Relaxed crystal structures

Y5Ir2Pb (I4/mcm), relaxed in r2SCAN+rVV10:
{"group": "I4/mcm", "cell": {"a": 7.757, "c": 13.517}, "sites": [["Y", "4c", 0, 0, 0], ["Y", "16l", 0.158, 0.658, 0.1336], ["Ir", "8h", 0.3604, 0.8604, 0], ["Pb", "4a", 0, 0, 0.25]]}

Y2IrGe2 (C2/m), relaxed in r2SCAN+rVV10:
{"group": "C2/m", "cell": {"a": 10.465, "b": 4.28, "c": 10.268, "beta": 116.92}, "sites": [["Y", "4i", 0.0099, 0, 0.331], ["Y", "4i", 0.1904, 0, 0.1175], ["Ir", "4i", 0.2709, 0, 0.6645], ["Ge", "4i", 0.3513, 0, 0.4462], ["Ge", "4i", 0.4817, 0, 0.1155]]}

Y2IrI2 (P63/mmc), relaxed in r2SCAN+rVV10:
{"group": "P6_3/mmc", "cell": {"a": 4.051, "c": 21.846}, "sites": [["Ir", "2c", "1/3", "2/3", 0.25], ["Y", "4e", 0, 0, 0.1758], ["I", "4f", "2/3", "1/3", 0.0794]]}

Y2IrI2 (P-3m1), relaxed in r2SCAN+rVV10:
{"group": "P-3m1", "cell": {"a": 4.094, "c": 10.685}, "sites": [["Ir", "1a", 0, 0, 0], ["Y", "2d", "1/3", "2/3", 0.14], ["I", "2d", "2/3", "1/3", 0.3371]]}

YIrC (P4/mmm), relaxed in r2SCAN+rVV10:
{"group": "P4/mmm", "cell": {"a": 3.588, "c": 3.836}, "sites": [["Y", "1a", 0, 0, 0], ["Ir", "1d", 0.5, 0.5, 0.5], ["C", "1c", 0.5, 0.5, 0]]}

Y2Ir2C (Pmmm), relaxed in r2SCAN+rVV10:
{"group": "Pmmm", "cell": {"a": 6.802, "b": 3.458, "c": 3.8}, "sites": [["Y", "2i", 0.261, 0, 0], ["Ir", "1g", 0, 0.5, 0.5], ["Ir", "1h", 0.5, 0.5, 0.5], ["C", "1e", 0, 0.5, 0]]}

Y2IrC2 (I4/mmm), relaxed in r2SCAN+rVV10:
{"group": "I4/mmm", "cell": {"a": 3.64, "c": 12.297}, "sites": [["Ir", "2a", 0, 0, 0], ["C", "4e", 0, 0, 0.156], ["Y", "4e", 0, 0, 0.3545]]}

YIrC (Pmmm), relaxed in r2SCAN+rVV10:
{"group": "Pmmm", "cell": {"a": 3.829, "b": 3.794, "c": 10.187}, "sites": [["Y", "2q", 0, 0, 0.1658], ["Y", "1c", 0, 0, 0.5], ["Ir", "1f", 0.5, 0.5, 0], ["Ir", "2t", 0.5, 0.5, 0.3321], ["C", "1b", 0.5, 0, 0], ["C", "2r", 0, 0.5, 0.3305]]}

YIr (Pm-3m), relaxed in LDA:
{"group": "Pm-3m", "cell": {"a": 3.358}, "sites": [["Y", "1a", 0, 0, 0], ["Ir", "1b", 0.5, 0.5, 0.5]]}

Y4Ir3Cl2 (I4/mmm), relaxed in r2SCAN+rVV10:
{"group": "I4/mmm", "cell": {"a": 3.327, "c": 33.786}, "sites": [["Ir", "2a", 0, 0, 0], ["Ir", "4e", 0, 0, 0.1059], ["Cl", "4e", 0, 0, 0.2091], ["Y", "4e", 0, 0, 0.4478], ["Y", "4e", 0, 0, 0.342]]}

Y7Ir6Cl2 (I4/mmm), relaxed in r2SCAN+rVV10:
{"group": "I4/mmm", "cell": {"a": 3.348, "c": 54.518}, "sites": [["Y", "2a", 0, 0, 0], ["Y", "4e", 0, 0, 0.0639], ["Y", "4e", 0, 0, 0.1279], ["Y", "4e", 0, 0, 0.1932], ["Ir", "4e", 0, 0, 0.468], ["Ir", "4e", 0, 0, 0.4039], ["Ir", "4e", 0, 0, 0.3388], ["Cl", "4e", 0, 0, 0.2752]]}

YIrC (P4/mmm), relaxed in LDA:
{"group": "P4/mmm", "cell": {"a": 3.527, "c": 3.816}, "sites": [["Y", "1a", 0, 0, 0], ["Ir", "1d", 0.5, 0.5, 0.5], ["C", "1c", 0.5, 0.5, 0]]}

YIrC (P42/mmc), relaxed in LDA:
{"group": "P4_2/mmc", "cell": {"a": 3.8, "c": 6.512}, "sites": [["Y", "2e", 0, 0, 0.25], ["Ir", "2b", 0.5, 0.5, 0], ["C", "2c", 0, 0.5, 0]]}
